Relaxed structures: Sr2OBr2

In Sr2OBr2, one O atom in 6 was replaced by N or F. All runs used one cell of 30 atoms, in which the atoms and the lattice relaxed.

Sr2OBr2 (Ibam), relaxed in PBEsol (our DFT code):
{"group": "Ibam", "cell": {"a": 7.083, "b": 11.979, "c": 6.262}, "sites": [["Br", "8j", 0.1373, 0.3517, 0], ["O", "4a", 0, 0, 0.25], ["Sr", "8j", 0.1871, 0.0942, 0]]}

Sr2OBr2 (Ibam), relaxed in SG4 (VASP):
{"group": "Ibam", "cell": {"a": 7.114, "b": 12.02, "c": 6.294}, "sites": [["Br", "8j", 0.1373, 0.3518, 0], ["O", "4a", 0, 0, 0.25], ["Sr", "8j", 0.187, 0.0941, 0]]}

Sr2OBr2 (Ibam), relaxed in r2SCAN+D3(BJ) (our DFT code):
{"group": "Ibam", "cell": {"a": 7.091, "b": 12.073, "c": 6.303}, "sites": [["Br", "8j", 0.1391, 0.351, 0], ["O", "4a", 0, 0, 0.25], ["Sr", "8j", 0.187, 0.0943, 0]]}

Sr2OBr2 (Ibam), relaxed in HSE06 (our DFT code):
{"group": "Ibam", "cell": {"a": 7.218, "b": 12.088, "c": 6.361}, "sites": [["Br", "8j", 0.1354, 0.3509, 0], ["O", "4a", 0, 0, 0.25], ["Sr", "8j", 0.1849, 0.0926, 0]]}

Sr2OBr2 (Ibam), relaxed in PBEsol+D3 (SIESTA):
{"group": "Ibam", "cell": {"a": 6.977, "b": 12.002, "c": 6.219}, "sites": [["Br", "8j", 0.1394, 0.3517, 0], ["O", "4a", 0, 0, 0.25], ["Sr", "8j", 0.1883, 0.0961, 0]]}

N substituting for O in Sr2OBr2 (Ibam), 1 in 6, spin-polarized, relaxed in r2SCAN (our DFT code):
{"group": "I222", "cell": {"a": 7.187, "b": 12.078, "c": 19.235}, "sites": [["Br", "8k", 0.1361, 0.3495, 0.0854], ["Br", "8k", 0.1362, 0.3526, 0.7482], ["Br", "8k", 0.1379, 0.3497, 0.4172], ["N", "2c", 0, 0, 0.5], ["O", "2a", 0, 0, 0], ["O", "4i", 0, 0, 0.1649], ["O", "4i", 0, 0, 0.3295], ["Sr", "8k", 0.1843, 0.0947, 0.7528], ["Sr", "8k", 0.187, 0.093, 0.0824], ["Sr", "8k", 0.1935, 0.0911, 0.411]]}

N substituting for O in Sr2OBr2 (Ibam), 1 in 6, spin-polarized, relaxed in PBEsol (our DFT code):
{"group": "I222", "cell": {"a": 7.099, "b": 11.954, "c": 18.982}, "sites": [["Br", "8k", 0.1352, 0.3533, 0.7485], ["Br", "8k", 0.1372, 0.3504, 0.4171], ["Br", "8k", 0.1372, 0.3501, 0.085], ["N", "2c", 0, 0, 0.5], ["O", "2a", 0, 0, 0], ["O", "4i", 0, 0, 0.165], ["O", "4i", 0, 0, 0.3297], ["Sr", "8k", 0.1851, 0.0954, 0.7526], ["Sr", "8k", 0.188, 0.0935, 0.0825], ["Sr", "8k", 0.1941, 0.0919, 0.4112]]}

N substituting for O in Sr2OBr2 (Ibam), 1 in 6, spin-polarized, relaxed in r2SCAN+D3(BJ) (our DFT code):
{"group": "I222", "cell": {"a": 7.117, "b": 12.039, "c": 19.105}, "sites": [["Br", "8k", 0.1368, 0.3526, 0.7482], ["Br", "8k", 0.1377, 0.3496, 0.0851], ["Br", "8k", 0.1388, 0.3497, 0.4172], ["N", "2c", 0, 0, 0.5], ["O", "2a", 0, 0, 0], ["O", "4i", 0, 0, 0.165], ["O", "4i", 0, 0, 0.3297], ["Sr", "8k", 0.1852, 0.0954, 0.7526], ["Sr", "8k", 0.1879, 0.0937, 0.0824], ["Sr", "8k", 0.1942, 0.0919, 0.4112]]}

N substituting for O in Sr2OBr2 (Ibam), 1 in 6, spin-polarized, relaxed in HSE06 (our DFT code):
{"group": "I222", "cell": {"a": 7.247, "b": 12.043, "c": 19.313}, "sites": [["Br", "8k", 0.132, 0.3492, 0.5858], ["Br", "8k", 0.1337, 0.3525, 0.2481], ["Br", "8k", 0.1351, 0.3493, 0.9172], ["N", "2a", 0, 0, 0], ["O", "2c", 0, 0, 0.5], ["O", "4i", 0, 0, 0.1707], ["O", "4i", 0, 0, 0.3352], ["Sr", "8k", 0.1829, 0.0938, 0.253], ["Sr", "8k", 0.1857, 0.0921, 0.5823], ["Sr", "8k", 0.1927, 0.0896, 0.9107]]}

F substituting for O in Sr2OBr2 (Ibam), 1 in 6, relaxed in r2SCAN (our DFT code):
{"group": "I222", "cell": {"a": 7.051, "b": 12.307, "c": 18.961}, "sites": [["Br", "8k", 0.1406, 0.3499, 0.2533], ["Br", "8k", 0.1415, 0.3501, 0.9153], ["Br", "8k", 0.156, 0.3532, 0.5789], ["F", "2a", 0, 0, 0], ["O", "2c", 0, 0, 0.5], ["O", "4i", 0, 0, 0.1645], ["O", "4i", 0, 0, 0.3327], ["Sr", "8k", 0.1865, 0.0938, 0.5833], ["Sr", "8k", 0.1868, 0.0942, 0.2502], ["Sr", "8k", 0.1973, 0.0988, 0.9109]]}

F substituting for O in Sr2OBr2 (Ibam), 1 in 6, relaxed in PBEsol (our DFT code):
{"group": "I222", "cell": {"a": 6.979, "b": 12.155, "c": 18.722}, "sites": [["Br", "8k", 0.1398, 0.3507, 0.2532], ["Br", "8k", 0.1406, 0.3505, 0.9153], ["Br", "8k", 0.1544, 0.3536, 0.579], ["F", "2a", 0, 0, 0], ["O", "2c", 0, 0, 0.5], ["O", "4i", 0, 0, 0.1645], ["O", "4i", 0, 0, 0.3327], ["Sr", "8k", 0.1875, 0.095, 0.2501], ["Sr", "8k", 0.1875, 0.0943, 0.5833], ["Sr", "8k", 0.1986, 0.0992, 0.9109]]}

F substituting for O in Sr2OBr2 (Ibam), 1 in 6, relaxed in SG4 (VASP):
{"group": "I222", "cell": {"a": 7.007, "b": 12.203, "c": 18.814}, "sites": [["Br", "8k", 0.1398, 0.3507, 0.2533], ["Br", "8k", 0.1406, 0.3504, 0.9153], ["Br", "8k", 0.1542, 0.3536, 0.579], ["F", "2a", 0, 0, 0], ["O", "2c", 0, 0, 0.5], ["O", "4i", 0, 0, 0.1646], ["O", "4i", 0, 0, 0.3327], ["Sr", "8k", 0.1875, 0.0942, 0.5833], ["Sr", "8k", 0.1875, 0.0949, 0.2502], ["Sr", "8k", 0.199, 0.0991, 0.9108]]}

F substituting for O in Sr2OBr2 (Ibam), 1 in 6, relaxed in r2SCAN+D3(BJ) (our DFT code):
{"group": "I222", "cell": {"a": 6.978, "b": 12.267, "c": 18.847}, "sites": [["Br", "8k", 0.1419, 0.3496, 0.2531], ["Br", "8k", 0.143, 0.3502, 0.9153], ["Br", "8k", 0.1572, 0.3529, 0.5788], ["F", "2a", 0, 0, 0], ["O", "2c", 0, 0, 0.5], ["O", "4i", 0, 0, 0.1643], ["O", "4i", 0, 0, 0.3326], ["Sr", "8k", 0.1872, 0.0945, 0.5834], ["Sr", "8k", 0.1878, 0.0948, 0.25], ["Sr", "8k", 0.198, 0.0995, 0.9111]]}

F substituting for O in Sr2OBr2 (Ibam), 1 in 6, relaxed in HSE06 (our DFT code):
{"group": "I222", "cell": {"a": 7.14, "b": 12.254, "c": 19.036}, "sites": [["Br", "8k", 0.1363, 0.3508, 0.254], ["Br", "8k", 0.1371, 0.3498, 0.9152], ["Br", "8k", 0.1519, 0.3526, 0.5792], ["F", "2a", 0, 0, 0], ["O", "2c", 0, 0, 0.5], ["O", "4i", 0, 0, 0.1649], ["O", "4i", 0, 0, 0.3329], ["Sr", "8k", 0.1846, 0.0938, 0.2505], ["Sr", "8k", 0.1858, 0.0923, 0.5832], ["Sr", "8k", 0.1968, 0.0976, 0.9101]]}

F substituting for O in Sr2OBr2 (Ibam), 1 in 6, relaxed in PBEsol+D3 (SIESTA):
{"group": "I222", "cell": {"a": 6.882, "b": 12.207, "c": 18.581}, "sites": [["Br", "8k", 0.1418, 0.3496, 0.2527], ["Br", "8k", 0.1431, 0.3502, 0.9156], ["Br", "8k", 0.1569, 0.3531, 0.5791], ["F", "2a", 0, 0, 0], ["O", "2c", 0, 0, 0.5], ["O", "4i", 0, 0, 0.1643], ["O", "4i", 0, 0, 0.3325], ["Sr", "8k", 0.1883, 0.096, 0.5835], ["Sr", "8k", 0.1891, 0.0961, 0.2498], ["Sr", "8k", 0.1992, 0.1008, 0.9114]]}
